Relaxed surfaces of N3Ti4Au2 (P-3m1)

Miller indices refer to the conventional cell with roughly a = 3.0 Å, c = 14.0 Å. A slab's termination, or an adsorbate's site, needn't be the most stable one. Unless it was free, the lattice is the bulk crystal's, which may come from another functional.

A (0001) slab (2 Au, 3 N and 4 Ti atoms), relaxed in r2SCAN:
9
Lattice="3.0087 0 0 -1.5044 2.6056 0 0 0 26.1959" pbc="T T F"
Au 1.504 0.869 7.373
Ti 0 0 9.523
N 0 1.737 10.641
Ti 1.504 0.869 11.855
N 0 0 13.098
Ti 0 1.737 14.341
N 1.504 0.869 15.555
Ti 0 0 16.673
Au 0 1.737 18.822

A (0001) slab with F added as an adsorbate (8 Au, 1 F, 12 N and 16 Ti atoms), relaxed in r2SCAN with the first 20 atoms held:
37
Lattice="6.0174 0 0 -3.0087 5.2112 0 0 0 26.1959" pbc="T T F"
Au 1.504 0.869 6.123
Au 4.513 0.869 6.123
Au 0 3.474 6.123
Au 3.009 3.474 6.123
Ti 0 0 8.273
Ti 3.009 0 8.273
Ti -1.504 2.606 8.273
Ti 1.504 2.606 8.273
N 0 1.737 9.391
N 3.009 1.737 9.391
N -1.504 4.343 9.391
N 1.504 4.343 9.391
Ti 1.504 0.869 10.605
Ti 4.513 0.869 10.605
Ti 0 3.474 10.605
Ti 3.009 3.474 10.605
N 0 0 11.848
N 3.009 0 11.848
N -1.504 2.606 11.848
N 1.504 2.606 11.848
Ti -0.004 1.739 13.096
Ti 3.012 1.739 13.096
Ti -1.504 4.338 13.096
Ti 1.504 4.343 13.085
N 1.504 0.869 14.299
N 4.513 0.867 14.308
N 0.002 3.475 14.308
N 3.007 3.475 14.308
Ti 0 0 15.407
Ti 3.009 0 15.407
Ti 1.504 2.605 15.407
Ti -1.504 2.606 15.461
Au -0.001 1.738 17.536
Au 3.01 1.738 17.536
Au -1.504 4.342 17.536
Au 1.505 4.343 17.526
F 1.506 0.87 19.205

A (0001) slab with F added as an adsorbate (8 Au, 1 F, 12 N and 16 Ti atoms), relaxed in r2SCAN with the first 20 atoms held:
37
Lattice="6.0174 0 0 -3.0087 5.2112 0 0 0 26.1959" pbc="T T F"
Au 1.504 0.869 6.123
Au 4.513 0.869 6.123
Au 0 3.474 6.123
Au 3.009 3.474 6.123
Ti 0 0 8.273
Ti 3.009 0 8.273
Ti -1.504 2.606 8.273
Ti 1.504 2.606 8.273
N 0 1.737 9.391
N 3.009 1.737 9.391
N -1.504 4.343 9.391
N 1.504 4.343 9.391
Ti 1.504 0.869 10.605
Ti 4.513 0.869 10.605
Ti 0 3.474 10.605
Ti 3.009 3.474 10.605
N 0 0 11.848
N 3.009 0 11.848
N -1.504 2.606 11.848
N 1.504 2.606 11.848
Ti 0 1.737 13.092
Ti 3.009 1.737 13.101
Ti -1.504 4.343 13.092
Ti 1.504 4.343 13.092
N 1.504 0.869 14.307
N 4.513 0.869 14.307
N 0 3.474 14.307
N 3.009 3.474 14.307
Ti 0 0 15.392
Ti -1.492 2.613 15.427
Ti 1.492 2.613 15.427
Ti 0 5.197 15.427
Au 0 1.714 17.545
Au 3.009 1.737 17.515
Au -1.524 4.354 17.545
Au 1.524 4.354 17.545
F 0 0 19.265

A (0001) slab with F added as an adsorbate (8 Au, 1 F, 12 N and 16 Ti atoms), relaxed in r2SCAN with the first 20 atoms held:
37
Lattice="6.0174 0 0 -3.0087 5.2112 0 0 0 26.1959" pbc="T T F"
Au 1.504 0.869 6.123
Au 4.513 0.869 6.123
Au 0 3.474 6.123
Au 3.009 3.474 6.123
Ti 0 0 8.273
Ti 3.009 0 8.273
Ti -1.504 2.606 8.273
Ti 1.504 2.606 8.273
N 0 1.737 9.391
N 3.009 1.737 9.391
N -1.504 4.343 9.391
N 1.504 4.343 9.391
Ti 1.504 0.869 10.605
Ti 4.513 0.869 10.605
Ti 0 3.474 10.605
Ti 3.009 3.474 10.605
N 0 0 11.848
N 3.009 0 11.848
N -1.504 2.606 11.848
N 1.504 2.606 11.848
Ti 0 1.737 13.097
Ti 3.009 1.741 13.093
Ti -1.508 4.341 13.093
Ti 1.508 4.341 13.093
N 1.507 0.867 14.303
N 4.511 0.867 14.303
N 0 3.477 14.303
N 3.009 3.474 14.313
Ti 0 0.017 15.422
Ti 3.009 0 15.407
Ti -1.489 2.597 15.422
Ti 1.489 2.597 15.422
Au 3.009 1.745 17.535
Au -1.511 4.339 17.535
Au 1.511 4.339 17.535
Au 0 1.737 17.554
F 0 1.737 19.6
